Relaxed structures: Fm-3m HoAs(100) on Fm-3m MgO(100)

5 cells of HoAs(100) on 9 of MgO(100), with [031] along [011]; the film is strained by −2.6% and −2.6% in the plane and +0.9% along its normal. The learned potential PET-MAD placed the film on the substrate, for up to three pairs of terminations. DFT then relaxed up to 6 Å on each side of the interface, with the rest of the substrate held and the rest of the film rigid, and the same atoms of each slab alone.

The interface (20 As, 20 Ho, 81 Mg and 81 O atoms), relaxed in r2SCAN+rVV10:
202
Lattice="8.8772 0 0 0 8.8772 0 0 0 43.2" pbc="T T F"
Mg 2.956 0 7.232
Mg 5.915 0 7.232
Mg 8.875 0 7.232
O 1.477 1.479 7.216
O 4.436 1.479 7.216
O 7.396 1.479 7.216
Mg 2.956 2.959 7.232
Mg 5.915 2.959 7.232
Mg 8.875 2.959 7.232
O 1.477 4.438 7.216
O 4.436 4.438 7.216
O 7.396 4.438 7.216
Mg 2.956 5.918 7.232
Mg 5.915 5.918 7.232
Mg 8.875 5.918 7.232
O 1.477 7.397 7.216
O 4.436 7.397 7.216
O 7.396 7.397 7.216
O 2.956 -0.001 9.339
O 5.915 -0.001 9.339
O 8.874 -0.001 9.339
Mg 1.477 1.479 9.321
Mg 4.436 1.479 9.321
Mg 7.395 1.479 9.321
O 2.956 2.958 9.339
O 5.915 2.958 9.339
O 8.874 2.958 9.339
Mg 1.477 4.439 9.321
Mg 4.436 4.439 9.321
Mg 7.395 4.439 9.321
O 2.956 5.918 9.339
O 5.915 5.918 9.339
O 8.874 5.918 9.339
Mg 1.477 7.397 9.321
Mg 4.436 7.397 9.321
Mg 7.395 7.397 9.321
Mg 2.957 0 11.415
Mg 5.916 0 11.415
Mg 8.875 0 11.415
O 1.478 1.479 11.433
O 4.437 1.479 11.433
O 7.396 1.479 11.433
Mg 2.957 2.959 11.415
Mg 5.916 2.959 11.415
Mg 8.875 2.959 11.415
O 1.478 4.438 11.433
O 4.437 4.438 11.433
O 7.396 4.438 11.433
Mg 2.957 5.918 11.415
Mg 5.916 5.918 11.415
Mg 8.875 5.918 11.415
O 1.478 7.397 11.433
O 4.437 7.397 11.433
O 7.396 7.397 11.433
O 0 0 13.515
O 2.959 0 13.515
O 5.918 0 13.515
Mg 1.48 1.48 13.515
Mg 4.439 1.48 13.515
Mg 7.398 1.48 13.515
O 0 2.959 13.515
O 2.959 2.959 13.515
O 5.918 2.959 13.515
Mg 1.48 4.439 13.515
Mg 4.439 4.439 13.515
Mg 7.398 4.439 13.515
O 0 5.918 13.515
O 2.959 5.918 13.515
O 5.918 5.918 13.515
Mg 1.48 7.398 13.515
Mg 4.439 7.398 13.515
Mg 7.398 7.398 13.515
Mg 0 0 15.608
Mg 2.959 0 15.608
Mg 5.918 0 15.608
O 1.48 1.48 15.608
O 4.439 1.48 15.608
O 7.398 1.48 15.608
Mg 0 2.959 15.608
Mg 2.959 2.959 15.608
Mg 5.918 2.959 15.608
O 1.48 4.439 15.608
O 4.439 4.439 15.608
O 7.398 4.439 15.608
Mg 0 5.918 15.608
Mg 2.959 5.918 15.608
Mg 5.918 5.918 15.608
O 1.48 7.398 15.608
O 4.439 7.398 15.608
O 7.398 7.398 15.608
O 0 0 17.7
O 2.959 0 17.7
O 5.918 0 17.7
Mg 1.48 1.48 17.7
Mg 4.439 1.48 17.7
Mg 7.398 1.48 17.7
O 0 2.959 17.7
O 2.959 2.959 17.7
O 5.918 2.959 17.7
Mg 1.48 4.439 17.7
Mg 4.439 4.439 17.7
Mg 7.398 4.439 17.7
O 0 5.918 17.7
O 2.959 5.918 17.7
O 5.918 5.918 17.7
Mg 1.48 7.398 17.7
Mg 4.439 7.398 17.7
Mg 7.398 7.398 17.7
Mg 2.959 0 19.812
Mg 5.917 0.003 19.804
O 1.475 1.48 19.805
O 4.439 1.484 19.805
O 7.4 1.484 19.802
Mg 0.006 2.955 19.798
Mg 2.955 2.958 19.803
Mg 5.914 2.953 19.797
O 1.475 4.441 19.802
O 4.443 4.436 19.802
O 7.397 4.438 19.788
Mg 0.004 5.924 19.798
Mg 2.962 5.919 19.803
Mg 5.912 5.922 19.797
O 1.479 7.393 19.805
O 4.443 7.397 19.805
O 7.395 7.393 19.802
Mg 0.001 8.874 19.803
Mg 7.398 4.438 21.828
O 2.96 0 21.918
O 5.909 0.012 21.887
Mg 1.479 1.465 21.921
Mg 4.424 1.48 21.922
Mg 7.405 1.491 21.905
O 2.946 2.951 21.885
O 5.944 2.977 21.926
O 8.858 2.985 21.927
Mg 1.467 4.447 21.906
Mg 4.45 4.431 21.904
O 2.971 5.927 21.885
O 5.937 5.892 21.926
O 8.85 5.898 21.927
Mg 1.493 7.396 21.921
Mg 4.44 7.412 21.922
Mg 7.389 7.385 21.905
O 0.007 8.864 21.883
Mg 2.924 2.979 23.95
Mg 2.993 5.901 23.95
Mg 8.859 8.843 23.945
Mg 5.937 0.035 23.955
O 1.451 1.453 24.039
O 4.411 1.51 24.046
O 7.422 1.48 23.953
O 4.44 4.416 23.95
O 1.477 4.464 23.958
O 1.503 7.369 24.039
O 4.469 7.422 24.047
O 7.374 7.395 23.955
Mg 2.957 -0.001 24.15
Mg 0.039 2.937 24.078
Mg 5.897 2.92 24.073
Mg 5.88 5.935 24.075
Mg 0.018 5.957 24.08
O 7.395 4.431 24.565
Ho 7.391 4.412 26.868
As 6.495 1.713 27.092
As 1.206 3.51 27.095
As 4.694 5.301 27.092
As 8.286 7.102 27.096
As 2.949 8.845 27.177
Ho 0.308 0.884 27.313
Ho 3.867 2.607 27.306
Ho 2.036 6.201 27.311
Ho 5.591 7.93 27.304
Ho 6.506 1.767 30.047
Ho 1.151 3.524 30.047
As 7.389 4.406 30.031
Ho 4.75 5.289 30.047
Ho 8.271 7.045 30.047
As 0.282 0.852 30.1
As 3.835 2.636 30.098
As 2.066 6.176 30.1
As 5.619 7.96 30.097
Ho 2.951 8.845 30.078
As 6.501 1.743 32.944
As 1.174 3.518 32.944
As 4.725 5.294 32.944
As 8.276 7.069 32.944
As 2.95 8.845 32.944
Ho 0.288 0.855 32.973
Ho 3.839 2.631 32.973
Ho 7.39 4.406 32.973
Ho 2.064 6.182 32.973
Ho 5.615 7.957 32.973
Ho 6.5 1.744 35.791
Ho 1.174 3.519 35.791
Ho 4.725 5.295 35.791
Ho 8.275 7.07 35.791
Ho 2.949 8.846 35.791
As 0.287 0.856 35.956
As 3.838 2.632 35.956
As 7.389 4.407 35.956
As 2.063 6.183 35.956
As 5.614 7.958 35.956

The strained slab of Fm-3m HoAs(100) alone (20 As and 20 Ho atoms), relaxed in r2SCAN+rVV10:
40
Lattice="8.8772 0 0 0 8.8772 0 0 0 22.4" pbc="T T F"
As 6.5 1.732 6.792
As 1.174 3.507 6.792
As 4.725 5.283 6.792
As 8.276 7.058 6.792
As 2.949 8.834 6.792
Ho 0.286 0.844 6.967
Ho 3.837 2.62 6.967
Ho 7.388 4.395 6.967
Ho 2.062 6.171 6.967
Ho 5.612 7.946 6.967
Ho 6.5 1.731 9.745
Ho 1.174 3.507 9.745
Ho 4.725 5.282 9.745
Ho 8.276 7.057 9.745
Ho 2.949 8.833 9.745
As 0.286 0.843 9.787
As 3.837 2.619 9.787
As 7.388 4.394 9.787
As 2.062 6.17 9.787
As 5.613 7.945 9.787
As 6.5 1.729 12.647
As 1.173 3.505 12.647
As 4.724 5.28 12.647
As 8.275 7.056 12.647
As 2.949 8.831 12.647
Ho 0.287 0.842 12.676
Ho 3.838 2.618 12.676
Ho 7.389 4.393 12.676
Ho 2.063 6.169 12.676
Ho 5.614 7.944 12.676
Ho 6.499 1.731 15.494
Ho 1.173 3.506 15.494
Ho 4.723 5.282 15.494
Ho 8.274 7.057 15.494
Ho 2.948 8.832 15.494
As 0.286 0.843 15.659
As 3.837 2.618 15.659
As 7.388 4.394 15.659
As 2.062 6.169 15.659
As 5.612 7.945 15.659
